Relaxed point defects in Ca5Zr3F22 (P21212)

Each is one defect in a periodic cell, named by the atoms that it adds and removes. Nearby atoms may have rearranged, and its site needn't be the most stable one. Unless it was free, the lattice is the bulk crystal's, which may come from another functional.

One interstitial O atom (Ca40F176OZr24), relaxed in r2SCAN:
241
Lattice="-14.7743 0 0 -7.3871 9.9925 9.8927 -7.3871 9.9925 -9.8927" pbc="T T T"
Ca -22.156 10.001 -9.703
Ca -14.773 9.996 -9.707
Ca -18.467 9.999 -9.304
Ca -11.077 10.003 -9.299
F -19.123 8.897 -7.06
F -11.739 8.905 -7.068
F -17.806 11.072 -7.07
F -10.418 11.09 -7.064
F -14.354 8.503 -7.024
F -6.967 8.501 -7.029
F -22.577 11.505 -7.01
F -15.193 11.48 -7.031
F -18.933 6.521 -6.231
F -11.56 6.532 -6.225
F -17.964 13.425 -6.196
F -10.569 13.467 -6.218
F -16.829 8.88 -5.977
F -9.44 8.884 -5.989
F -20.104 11.104 -5.981
F -12.716 11.103 -5.985
F -16.442 6.055 -5.258
F -9.054 6.061 -5.261
Zr -18.465 9.994 -5.332
Ca -14.772 9.994 -5.32
Zr -11.078 9.993 -5.34
Ca -7.386 9.989 -5.324
F -13.077 13.922 -5.257
F -20.471 13.919 -5.234
Zr -14.778 4.994 -4.561
Ca -11.085 5 -4.57
Zr -7.39 4.996 -4.561
Ca -3.696 4.992 -4.57
F -20.132 8.926 -4.638
F -12.744 8.929 -4.635
F -16.803 11.056 -4.63
F -9.412 11.053 -4.636
Ca -25.831 14.994 -4.574
Zr -22.135 14.996 -4.554
Zr -14.741 14.983 -4.551
Ca -18.419 14.93 -4.51
F -13.142 6.105 -3.905
F -5.751 6.105 -3.912
F -23.776 13.873 -3.938
F -16.381 13.864 -3.892
F -20.513 16.053 -3.828
F -15.251 8.459 -3.67
F -7.858 8.457 -3.67
F -17.867 8.831 -3.665
F -10.473 8.821 -3.677
F -19.079 11.16 -3.665
F -11.681 11.157 -3.673
F -21.695 11.507 -3.653
F -14.295 11.537 -3.674
F -11.504 3.511 -2.864
F -18.05 6.49 -2.874
F -10.668 6.485 -2.858
F -11.479 13.496 -2.872
F -25.43 16.482 -2.869
F -4.12 3.53 -2.847
F -14.119 3.903 -2.829
F -6.735 3.91 -2.825
F -15.437 6.084 -2.83
F -8.047 6.089 -2.833
F -18.871 13.481 -2.826
F -21.511 13.875 -2.82
F -14.086 13.902 -2.823
F -22.828 16.071 -2.827
F -15.401 16.077 -2.804
F -18.02 16.455 -2.791
Ca -20.218 7.882 -2.457
Ca -9.319 12.103 -2.463
Ca -12.835 7.886 -2.449
Ca -16.721 12.092 -2.437
Zr -16.608 7.869 -2.202
Zr -9.215 7.869 -2.203
Zr -20.338 12.105 -2.185
Zr -12.934 12.119 -2.207
F -16.373 9.901 -1.69
F -8.982 9.897 -1.691
F -20.567 10.077 -1.677
F -13.18 10.094 -1.696
F -11.205 1.555 -1.189
F -3.818 1.554 -1.189
F -14.748 1.978 -1.198
F -7.359 1.973 -1.195
F -14.813 8.023 -1.197
F -7.417 8.018 -1.195
F -18.346 8.443 -1.19
F -10.957 8.454 -1.2
F -18.598 11.527 -1.178
F -11.197 11.538 -1.196
F -22.135 11.953 -1.179
F -14.742 11.976 -1.2
F -22.186 18.016 -1.202
F -14.785 18.022 -1.184
F -25.726 18.439 -1.184
F -18.329 18.431 -1.155
F -16.718 3.854 -1.049
F -9.318 3.864 -1.046
F -12.863 6.13 -1.03
F -5.461 6.126 -1.045
F -24.09 13.857 -1.047
F -16.701 13.863 -1.038
F -20.235 16.124 -1.009
F -12.833 16.12 -1.039
F -12.862 3.516 -0.659
F -5.481 3.513 -0.652
F -16.693 6.471 -0.667
F -9.297 6.476 -0.661
F -12.848 13.502 -0.658
F -24.07 16.471 -0.654
Ca -14.79 4.977 -0.615
Ca -7.39 4.993 -0.591
F -20.253 13.503 -0.649
Ca -22.163 14.986 -0.581
Ca -14.762 14.985 -0.583
F -16.656 16.476 -0.62
Ca -11.082 4.991 -0.205
Ca -3.7 4.991 -0.196
Ca -25.849 14.984 -0.182
Ca -18.464 14.996 -0.185
Ca -14.791 10.017 0.175
Ca -7.393 9.986 0.191
F -13.025 8.537 0.609
Ca -18.481 9.988 0.587
Ca -11.082 10.001 0.579
F -16.566 11.482 0.649
F -9.168 1.487 0.655
F -1.774 1.488 0.664
F -20.393 8.51 0.659
F -9.17 11.464 0.662
F -27.765 18.509 0.663
F -20.385 18.507 0.657
F -5.626 1.133 1.044
F -16.548 8.866 1.028
F -9.161 8.856 1.034
F -20.406 11.121 1.046
F -13.015 11.124 1.037
F -23.923 18.858 1.042
F -16.531 18.864 1.048
F -13.011 1.137 1.051
F -11.151 6.991 1.1
F -11.058 3.026 1.211
F -3.663 3.023 1.2
F -14.897 3.449 1.169
F -7.514 3.45 1.189
F -14.682 6.517 1.182
F -7.261 6.534 1.189
F -18.503 6.976 1.173
F -18.444 13.02 1.193
F -11.052 13.005 1.192
F -22.296 13.434 1.193
F -14.902 13.438 1.19
F -22.042 16.537 1.193
F -14.641 16.537 1.191
F -25.883 16.963 1.188
F -18.499 16.965 1.196
F -16.876 4.907 1.674
F -9.491 4.899 1.68
F -12.667 5.102 1.694
F -5.282 5.088 1.68
F -24.264 14.887 1.695
F -16.873 14.896 1.693
F -20.069 15.084 1.691
F -12.674 15.08 1.688
Zr -12.95 7.143 2.123
Zr -16.63 2.885 2.197
Zr -9.25 2.872 2.205
Zr -5.522 7.116 2.195
Zr -24.033 12.853 2.206
Zr -16.646 12.868 2.199
Zr -20.301 17.115 2.198
Zr -12.905 17.111 2.201
Ca -16.554 7.115 2.448
Ca -9.144 7.096 2.435
Ca -16.522 17.1 2.446
Ca -13.038 2.894 2.464
Ca -5.643 2.889 2.452
Ca -20.418 12.883 2.452
Ca -13.025 12.879 2.454
Ca -23.915 17.097 2.455
F -14.389 8.516 2.822
F -19.132 8.899 2.826
F -11.786 8.869 2.833
F -17.82 11.084 2.824
F -10.441 11.066 2.826
F -6.975 8.488 2.866
F -22.588 11.473 2.866
F -15.202 11.483 2.857
O -11.365 6.351 3.465
F -15.325 3.878 3.632
F -18.907 6.528 3.646
F -7.966 3.825 3.671
F -6.744 6.149 3.667
F -14.069 6.229 3.721
F -10.614 13.448 3.668
F -18 13.458 3.667
F -22.767 13.814 3.671
F -15.381 13.819 3.67
F -21.559 16.154 3.672
F -14.167 16.153 3.669
F -16.844 8.887 3.909
F -9.437 8.904 3.897
F -20.115 11.103 3.91
F -12.717 11.096 3.9
F -16.402 6.066 4.616
Zr -18.479 9.996 4.56
Ca -14.794 9.999 4.565
Zr -11.093 9.975 4.569
Ca -7.395 9.986 4.571
F -20.497 13.925 4.636
F -13.112 13.921 4.64
F -8.989 6.052 4.665
F -11.325 7.213 4.653
F -9.425 11.049 5.249
F -20.141 8.926 5.253
F -16.815 11.063 5.255
F -12.811 9.044 5.351
F -5.724 6.112 5.978
F -23.801 13.874 5.982
F -16.417 13.882 5.982
F -15.276 8.45 6.21
F -7.874 8.461 6.234
F -17.878 8.833 6.228
F -19.08 11.164 6.222
F -11.67 11.207 6.212
F -21.693 11.521 6.227
F -14.31 11.534 6.225
F -10.488 8.864 6.284
Ca -20.207 7.888 7.443
Ca -16.717 12.101 7.438
Ca -9.339 12.089 7.429
Ca -12.81 7.887 7.471
Zr -16.602 7.868 7.693
Zr -9.202 7.87 7.721
Zr -20.333 12.117 7.692
Zr -12.946 12.123 7.69
F -16.369 9.9 8.203
F -8.975 9.902 8.228
F -20.559 10.091 8.21
F -13.168 10.094 8.209

One interstitial Co atom (Ca20CoF88Zr12, charge +3), loosely relaxed in r2SCAN:
121
Lattice="-7.3871 0 -9.8927 -7.3871 0 9.8927 -7.3871 9.9925 0" pbc="T T T"
Ca -7.386 0 -9.661
Zr -9.104 2.749 -7.662
Co -11.078 4.997 -7.675
Zr -13.054 7.247 -7.662
F -7.78 1.331 -7.15
F -14.379 8.662 -7.15
F -10.465 1.271 -7.003
F -11.693 8.724 -7.006
F -10.797 3.68 -6.421
F -11.363 6.313 -6.42
F -8.043 3.586 -6.083
F -14.115 6.407 -6.084
F -5.355 1.064 -5.992
F -16.804 8.93 -5.992
Ca -7.386 0.001 -5.266
F -13.108 3.943 -5.22
F -9.051 6.049 -5.219
F -9.435 1.085 -4.637
F -12.724 8.907 -4.639
Zr -14.777 5.006 -4.537
Zr -7.383 4.987 -4.537
Ca -11.079 4.996 -4.363
F -9.066 3.911 -3.873
F -13.093 6.08 -3.875
F -4.311 1.228 -3.68
F -17.849 8.766 -3.679
F -11.715 1.122 -3.649
F -6.924 1.507 -3.63
F -15.234 8.486 -3.631
F -10.445 8.874 -3.648
F -11.512 3.47 -2.829
F -14.137 3.891 -2.816
F -6.743 3.887 -2.834
F -15.416 6.106 -2.835
F -8.022 6.102 -2.816
F -10.647 6.524 -2.832
Ca -9.317 2.091 -2.451
Ca -12.841 7.902 -2.452
Zr -12.955 2.104 -2.15
Zr -5.563 2.123 -2.179
Zr -16.595 7.87 -2.179
Zr -9.204 7.889 -2.151
F -13.156 0.084 -1.626
F -5.739 0.108 -1.636
F -16.418 9.885 -1.636
F -9.003 9.909 -1.625
F -11.188 1.562 -1.195
F -3.791 1.636 -1.203
F -7.353 1.964 -1.175
F -14.805 8.029 -1.176
F -18.367 8.358 -1.202
F -10.971 8.43 -1.195
F -14.728 1.942 -1.11
F -9.345 3.848 -1.057
F -16.578 3.856 -1.142
F -12.814 6.144 -1.059
F -5.58 6.137 -1.143
F -7.431 8.051 -1.111
F -5.48 3.543 -0.654
F -16.678 6.45 -0.654
F -12.871 3.518 -0.636
Ca -14.716 5.028 -0.638
Ca -7.443 4.966 -0.638
F -9.289 6.475 -0.636
Ca -11.081 4.997 -0.202
Ca -14.773 9.992 0.174
Ca -11.042 0.045 0.498
Ca -11.117 9.948 0.496
F -1.893 1.549 0.645
F -20.268 8.445 0.643
F -9.145 1.453 0.677
F -13.013 8.54 0.676
F -5.576 1.179 1.036
F -16.582 8.814 1.036
F -12.978 1.094 1.057
F -11.033 2.996 1.131
F -3.463 3.603 1.065
F -18.698 6.391 1.065
F -11.126 6.997 1.132
F -9.18 8.899 1.057
F -7.552 3.43 1.163
F -14.902 3.473 1.235
F -7.256 6.52 1.235
F -14.607 6.563 1.163
F -9.517 4.904 1.696
F -12.642 5.09 1.698
F -5.497 4.937 2.129
F -16.66 5.055 2.13
Zr -9.281 2.874 2.172
Zr -12.879 7.119 2.172
Ca -12.902 2.871 2.449
Ca -9.257 7.123 2.449
Ca -5.924 2.702 2.589
Ca -16.235 7.29 2.589
F -10.471 1.064 2.808
F -11.688 8.931 2.808
F -7.851 1.479 2.911
F -14.309 8.516 2.91
F -10.656 3.433 3.624
F -7.949 3.877 3.622
F -14.21 6.119 3.624
F -11.503 6.562 3.625
F -5.363 1.05 3.965
F -16.796 8.943 3.965
Zr -11.079 0.041 4.587
Ca -7.386 0 4.646
F -13.123 3.935 4.602
F -9.036 6.057 4.602
Zr -11.08 9.953 4.588
F -9.425 1.116 5.248
Ca -11.08 4.997 5.223
F -12.734 8.877 5.248
F -9.029 3.892 5.939
F -13.13 6.1 5.94
F -6.965 1.513 6.299
F -15.195 8.481 6.298
F -11.521 3.607 7.037
F -10.638 6.387 7.036
Ca -9.231 2.068 7.409
Ca -12.926 7.925 7.408
Ca -11.079 4.997 8.862

One interstitial Co atom (Ca20CoF88Zr12, charge +1, atomic moments summing to 2 μB), loosely relaxed in r2SCAN:
121
Lattice="-7.3871 0 -9.8927 -7.3871 0 9.8927 -7.3871 9.9925 0" pbc="T T T"
Ca -14.778 9.968 -9.758
Zr -9.238 2.907 -7.805
Zr -12.914 7.078 -7.739
F -14.359 8.472 -7.075
F -10.355 1.14 -6.965
F -7.775 1.587 -6.856
F -7.84 4.098 -6.44
F -11.533 6.47 -6.286
F -14.148 6.152 -6.243
F -10.287 3.474 -6.053
F -5.328 1.057 -6.026
F -16.815 8.898 -5.978
F -13.074 3.932 -5.304
Ca -14.706 9.827 -5.329
Co -8.438 2.642 -5.176
F -9.06 6.039 -5.239
F -12.717 8.872 -4.657
Zr -14.766 4.983 -4.593
F -9.39 0.996 -4.48
Ca -11.118 5.039 -4.54
Zr -7.327 5.103 -4.545
F -6.937 1.671 -3.884
F -13.139 6.104 -3.927
F -9.028 3.925 -3.758
F -11.708 1.124 -3.676
F -4.325 1.162 -3.723
F -15.237 8.431 -3.651
F -17.889 8.779 -3.688
F -10.457 8.841 -3.697
F -11.49 3.453 -2.877
F -14.109 3.896 -2.874
F -10.667 6.502 -2.869
F -6.682 3.953 -2.841
F -15.429 6.064 -2.846
F -8.013 6.127 -2.813
Ca -12.855 7.877 -2.448
Zr -5.567 2.143 -2.263
Zr -12.994 2.116 -2.23
Ca -9.455 2.091 -2.227
Zr -16.618 7.841 -2.195
Zr -9.225 7.89 -2.211
F -5.866 0.114 -1.83
F -13.243 0.085 -1.737
F -16.395 9.874 -1.682
F -9.007 9.911 -1.692
F -7.377 1.98 -1.292
F -3.856 1.531 -1.229
F -14.785 1.975 -1.228
F -14.821 8.004 -1.187
F -7.43 8.025 -1.198
F -18.359 8.425 -1.2
F -10.981 8.464 -1.223
F -11.316 1.496 -1.142
F -12.87 6.126 -1.051
F -5.473 6.135 -1.054
F -16.731 3.823 -1.025
F -9.355 3.898 -0.974
F -12.884 3.521 -0.699
F -5.469 3.487 -0.692
F -16.688 6.454 -0.663
F -9.321 6.498 -0.672
Ca -14.792 4.995 -0.61
Ca -7.401 5.025 -0.617
Ca -11.116 5.036 -0.169
Ca -14.793 9.966 0.181
F -9.199 1.488 0.575
F -20.391 8.489 0.63
F -12.987 8.504 0.594
Ca -18.508 9.95 0.615
Ca -11.095 9.974 0.553
F -1.79 1.439 0.676
F -5.641 1.119 0.987
F -16.565 8.85 1.029
F -9.157 8.865 1.026
F -13.063 1.106 1.071
F -14.876 3.381 1.114
F -7.557 3.448 1.118
F -18.509 6.944 1.148
F -11.075 3.027 1.152
F -14.661 6.531 1.217
F -7.286 6.527 1.173
F -11.122 6.99 1.166
F -3.719 3.013 1.295
F -16.891 4.899 1.596
F -5.321 5.06 1.634
F -9.517 4.905 1.7
F -12.692 5.113 1.712
Zr -9.276 2.869 2.148
Zr -12.915 7.16 2.182
Ca -12.978 2.9 2.443
Ca -5.763 2.856 2.41
Ca -16.554 7.092 2.433
Ca -9.162 7.107 2.428
F -14.341 8.605 2.747
F -10.428 1.072 2.772
F -7.816 1.485 2.792
F -19.115 8.855 2.807
F -11.713 8.94 2.779
F -10.621 3.437 3.631
F -7.973 3.811 3.62
F -11.518 6.57 3.632
F -14.134 6.371 3.755
F -5.325 1.111 3.885
F -16.814 8.871 3.883
Zr -18.455 9.976 4.523
Ca -14.785 9.987 4.529
F -13.073 4.001 4.602
F -9.03 6.06 4.605
Zr -11.105 9.96 4.552
F -9.427 1.073 5.206
F -12.763 8.9 5.194
Ca -11.048 5.009 5.284
F -9.016 3.876 5.939
F -13.059 6.126 6.004
F -6.94 1.535 6.18
F -15.245 8.48 6.218
F -11.478 3.494 6.985
F -10.641 6.445 7.037
Ca -9.362 2.105 7.394
Ca -12.842 7.901 7.438
Ca -11.108 4.991 9.653

One interstitial Co atom (Ca20CoF88Zr12, charge -1), loosely relaxed in r2SCAN:
121
Lattice="-7.3871 0 -9.8927 -7.3871 0 9.8927 -7.3871 9.9925 0" pbc="T T T"
Ca -14.772 9.989 -9.689
Zr -9.279 2.724 -7.652
Zr -12.903 7.099 -7.677
F -7.649 1.384 -7.178
F -14.31 8.47 -6.984
F -10.848 3.403 -6.238
F -8.005 3.777 -6.17
F -14.149 6.12 -6.221
F -11.55 6.483 -6.217
F -16.73 9.021 -6.054
Ca -7.311 0.035 -5.331
Co -9.981 2.091 -5.192
F -13.124 3.902 -5.209
F -9.072 6.018 -5.223
Zr -14.784 4.97 -4.569
Zr -7.38 4.956 -4.557
F -12.682 8.96 -4.619
Ca -11.125 5.008 -4.514
F -8.914 1.082 -4.073
F -13.141 6.098 -3.913
F -6.522 1.6 -3.824
F -9.056 3.884 -3.842
F -15.155 8.47 -3.653
F -10.399 8.757 -3.73
F -17.755 8.903 -3.725
F -4.072 1.129 -3.611
F -11.712 1.179 -3.595
F -15.455 6.091 -2.881
F -11.489 3.526 -2.762
F -14.128 3.908 -2.811
F -6.727 3.897 -2.837
F -8.034 6.067 -2.816
F -10.656 6.448 -2.843
Ca -12.881 7.878 -2.47
Zr -16.615 7.886 -2.261
Zr -12.973 2.11 -2.185
Zr -5.485 2.118 -2.203
Zr -9.197 7.845 -2.21
Ca -9.388 2.13 -2.135
F -13.231 0.081 -1.677
F -5.727 0.077 -1.708
F -8.977 9.87 -1.714
F -16.401 9.865 -1.574
F -7.316 1.915 -1.269
F -10.97 8.413 -1.261
F -3.765 1.58 -1.177
F -14.762 1.973 -1.183
F -14.823 7.999 -1.211
F -7.402 7.984 -1.19
F -18.376 8.434 -1.247
F -11.283 1.517 -1.102
F -16.71 3.871 -1.101
F -12.874 6.106 -1.07
F -5.399 6.141 -1.065
F -9.281 3.938 -0.913
F -5.479 3.54 -0.676
F -16.725 6.475 -0.722
F -9.302 6.487 -0.651
F -12.889 3.505 -0.627
Ca -14.797 4.962 -0.565
Ca -7.334 5.073 -0.578
Ca -11.111 5.017 -0.179
Ca -14.785 9.938 0.188
Ca -11.105 9.935 0.481
F -1.754 1.446 0.591
F -9.174 1.509 0.563
F -13.012 8.467 0.604
Ca -18.457 9.907 0.593
F -20.379 8.485 0.679
F -5.65 1.127 0.92
F -12.962 1.092 1.007
F -9.155 8.818 0.975
F -16.533 8.831 1.078
F -11.053 3.043 1.196
F -3.674 3.053 1.155
F -14.927 3.445 1.216
F -7.514 3.469 1.158
F -14.68 6.534 1.167
F -7.28 6.564 1.217
F -11.126 6.933 1.153
F -18.484 6.955 1.206
F -9.49 4.913 1.744
F -12.713 5.073 1.654
F -5.32 5.087 1.659
F -16.907 4.854 1.812
Zr -9.245 2.868 2.172
Zr -12.924 7.102 2.18
Ca -5.641 2.839 2.382
Ca -13.064 2.851 2.402
F -3.264 0.981 2.45
Ca -16.514 7.042 2.479
Ca -9.184 7.147 2.462
F -10.368 1.047 2.762
F -7.807 1.461 2.766
F -14.352 8.494 2.827
F -11.745 8.793 2.758
F -19.094 8.862 2.843
F -11.566 6.459 3.626
F -10.565 3.403 3.679
F -7.966 3.784 3.657
F -14.216 6.157 3.65
F -5.447 1.088 3.837
F -12.603 1.122 3.886
F -16.785 8.854 3.886
Zr -3.681 0.085 4.441
Zr -11.008 0.002 4.543
F -13.093 3.949 4.579
F -9.051 6.041 4.59
Ca -14.736 9.972 4.551
F -9.325 1.056 5.18
Ca -11.08 4.977 5.286
F -12.788 8.969 5.313
F -9.029 3.867 5.957
F -13.144 6.088 5.953
F -6.953 1.538 6.245
F -15.209 8.428 6.231
F -10.667 6.539 6.913
F -11.489 3.518 6.999
Ca -9.302 2.081 7.406
Ca -12.848 7.902 7.371
Ca -11.051 4.978 9.746

One interstitial Co atom (Ca20CoF88Zr12, atomic moments summing to 1.2 μB), loosely relaxed in r2SCAN:
121
Lattice="-7.3871 0 -9.8927 -7.3871 0 9.8927 -7.3871 9.9925 0" pbc="T T T"
Ca -14.791 9.976 -9.752
Zr -9.286 2.949 -7.751
Zr -12.921 7.1 -7.73
F -14.361 8.481 -7.063
F -10.414 1.164 -6.962
F -7.689 1.566 -6.93
F -10.801 3.692 -6.397
F -14.161 6.153 -6.232
F -11.57 6.553 -6.249
F -5.301 1.097 -5.987
F -16.805 8.918 -5.99
Co -8.33 2.642 -5.324
F -9.093 6.023 -5.272
Ca -14.694 9.859 -5.329
F -13.147 3.911 -5.23
Zr -14.794 4.992 -4.565
Ca -11.147 5.023 -4.582
Zr -7.363 5.03 -4.585
F -12.709 8.886 -4.645
F -9.345 1.043 -4.544
F -9.138 3.832 -3.922
F -13.164 6.111 -3.91
F -4.284 1.129 -3.673
F -11.659 1.162 -3.674
F -6.903 1.49 -3.713
F -17.838 8.835 -3.686
F -10.437 8.814 -3.706
F -15.22 8.442 -3.646
F -11.529 3.496 -2.859
F -6.775 3.854 -2.859
F -10.69 6.489 -2.874
F -14.148 3.9 -2.83
F -15.451 6.08 -2.832
F -8.073 6.061 -2.828
Ca -12.844 7.87 -2.427
Ca -9.395 2.087 -2.293
Zr -12.981 2.122 -2.213
Zr -5.565 2.112 -2.216
Zr -16.611 7.861 -2.193
Zr -9.219 7.851 -2.224
F -13.21 0.082 -1.735
F -5.799 0.086 -1.702
F -16.382 9.884 -1.666
F -8.987 9.884 -1.713
F -11.267 1.52 -1.163
F -3.824 1.549 -1.209
F -7.365 1.943 -1.209
F -14.782 1.952 -1.233
F -14.816 8.009 -1.178
F -7.426 7.993 -1.207
F -18.364 8.445 -1.213
F -10.956 8.449 -1.218
F -16.732 3.861 -1.115
F -9.34 3.879 -1.013
F -12.875 6.11 -1.037
F -5.467 6.131 -1.041
F -12.883 3.502 -0.667
F -5.499 3.514 -0.703
F -16.708 6.478 -0.671
F -9.325 6.473 -0.674
Ca -14.817 4.985 -0.575
Ca -7.397 5.009 -0.603
Ca -11.112 5.009 -0.172
Ca -14.769 9.968 0.23
Ca -3.683 0.011 0.563
F -9.179 1.48 0.618
F -20.402 8.499 0.632
F -12.964 8.499 0.611
Ca -18.49 9.959 0.601
F -1.771 1.402 0.73
F -13.034 1.101 1.034
F -5.622 1.118 1.047
F -16.559 8.846 1.034
F -9.156 8.832 1.021
F -3.706 2.987 1.12
F -14.897 3.381 1.081
F -11.057 3.026 1.178
F -7.51 3.446 1.167
F -7.29 6.532 1.18
F -14.656 6.551 1.223
F -18.514 6.977 1.164
F -11.117 6.968 1.178
F -16.885 4.95 1.525
F -5.309 5.089 1.641
F -9.493 4.902 1.675
F -12.696 5.113 1.708
Zr -9.245 2.871 2.175
Zr -12.911 7.154 2.197
Ca -13.024 2.895 2.4
Ca -5.612 2.9 2.45
Ca -16.555 7.078 2.437
Ca -9.164 7.097 2.442
F -14.329 8.625 2.746
F -10.409 1.077 2.799
F -7.808 1.493 2.844
F -19.131 8.902 2.802
F -11.706 8.931 2.801
F -15.233 4.173 3.353
F -7.992 3.843 3.641
F -11.507 6.564 3.64
F -10.579 3.448 3.652
F -14.122 6.397 3.77
F -5.339 1.1 3.917
F -16.813 8.868 3.879
F -13.053 3.997 4.538
Zr -18.446 9.98 4.533
Ca -14.772 9.977 4.542
F -9.05 6.077 4.623
Zr -11.088 9.984 4.554
F -9.404 1.059 5.225
F -12.731 8.903 5.223
Ca -11.078 5.002 5.293
F -9.043 3.879 5.951
F -13.08 6.043 6.043
F -6.905 1.531 6.184
F -15.221 8.441 6.215
F -11.525 3.484 6.978
F -10.658 6.495 7.008
Ca -9.359 2.096 7.4
Ca -12.847 7.866 7.422
Ca -11.097 4.972 9.667

One interstitial Co atom (Ca20CoF88Zr12, charge +2, atomic moments summing to 3 μB), loosely relaxed in r2SCAN:
121
Lattice="-7.3871 0 -9.8927 -7.3871 0 9.8927 -7.3871 9.9925 0" pbc="T T T"
Ca -7.386 0 -9.643
Zr -9.12 2.756 -7.67
Zr -13.039 7.237 -7.67
Co -11.079 4.997 -7.454
F -7.794 1.326 -7.104
F -14.365 8.667 -7.104
F -10.533 3.581 -6.178
F -7.925 3.636 -6.152
F -14.235 6.357 -6.153
F -11.626 6.412 -6.178
F -5.344 1.087 -5.976
F -16.815 8.907 -5.976
Ca -7.386 0.001 -5.26
F -13.072 4.006 -5.326
F -9.087 5.987 -5.326
F -9.43 1.054 -4.61
Zr -14.779 5.005 -4.562
Zr -7.38 4.988 -4.562
F -12.728 8.939 -4.611
Ca -11.08 4.996 -4.353
F -9.02 3.897 -3.883
F -13.139 6.097 -3.883
F -11.711 1.107 -3.652
F -4.279 1.27 -3.686
F -6.908 1.543 -3.65
F -15.251 8.45 -3.65
F -17.88 8.723 -3.686
F -10.448 8.887 -3.652
F -14.1 3.874 -2.87
F -8.06 6.12 -2.871
F -11.486 3.447 -2.838
F -6.717 3.922 -2.825
F -15.442 6.071 -2.826
F -10.673 6.547 -2.838
Ca -9.325 2.099 -2.447
Ca -12.834 7.895 -2.447
Zr -12.952 2.091 -2.171
Zr -5.559 2.142 -2.186
Zr -16.6 7.851 -2.185
Zr -9.206 7.902 -2.171
F -5.751 0.115 -1.682
F -16.407 9.879 -1.682
F -13.162 0.078 -1.633
F -8.997 9.915 -1.632
F -11.193 1.543 -1.192
F -3.8 1.619 -1.195
F -7.355 1.968 -1.194
F -14.803 8.026 -1.195
F -18.359 8.375 -1.195
F -10.965 8.45 -1.192
F -14.731 1.946 -1.147
F -16.603 3.835 -1.081
F -9.335 3.867 -1.061
F -12.824 6.126 -1.062
F -5.555 6.159 -1.081
F -7.428 8.047 -1.147
F -12.861 3.514 -0.665
F -9.298 6.479 -0.665
F -5.492 3.536 -0.629
Ca -14.721 4.989 -0.597
Ca -7.437 5.005 -0.598
F -16.667 6.458 -0.629
Ca -11.08 4.997 -0.192
Ca -7.386 0 0.144
Ca -11.063 0.029 0.524
Ca -11.096 9.965 0.524
F -1.852 1.508 0.641
F -20.307 8.484 0.641
F -9.163 1.462 0.658
F -12.995 8.532 0.658
F -5.602 1.144 0.997
F -16.557 8.85 0.998
F -12.981 1.11 1.062
F -11.045 3.013 1.149
F -7.566 3.426 1.138
F -14.593 6.568 1.138
F -11.114 6.98 1.15
F -9.179 8.883 1.062
F -14.847 3.369 1.206
F -7.311 6.624 1.206
F -3.606 3.301 1.294
F -18.552 6.693 1.295
F -9.5 4.905 1.687
F -12.659 5.088 1.688
F -16.615 4.941 1.869
F -5.543 5.052 1.87
Zr -9.278 2.87 2.176
Zr -12.881 7.123 2.176
Ca -5.848 2.752 2.469
Ca -12.93 2.878 2.473
Ca -9.228 7.116 2.473
Ca -16.31 7.241 2.468
F -10.451 1.081 2.813
F -11.708 8.913 2.813
F -3.051 1.185 2.875
F -7.817 1.491 2.867
F -14.342 8.503 2.867
F -19.108 8.809 2.875
F -10.637 3.453 3.637
F -7.958 3.862 3.62
F -14.201 6.132 3.621
F -11.522 6.541 3.638
F -5.345 1.088 3.927
F -16.814 8.905 3.927
Zr -11.075 0.03 4.574
Ca -7.386 0.001 4.591
F -13.08 3.948 4.645
F -9.079 6.045 4.645
Zr -11.084 9.964 4.574
F -9.406 1.092 5.233
F -12.753 8.901 5.233
Ca -11.08 4.997 5.275
F -9.017 3.868 5.946
F -13.142 6.125 5.947
F -6.945 1.492 6.271
F -15.213 8.501 6.271
F -11.493 3.63 7.113
F -10.666 6.363 7.113
Ca -9.257 2.069 7.409
Ca -12.902 7.924 7.409
Ca -11.079 4.997 9.035
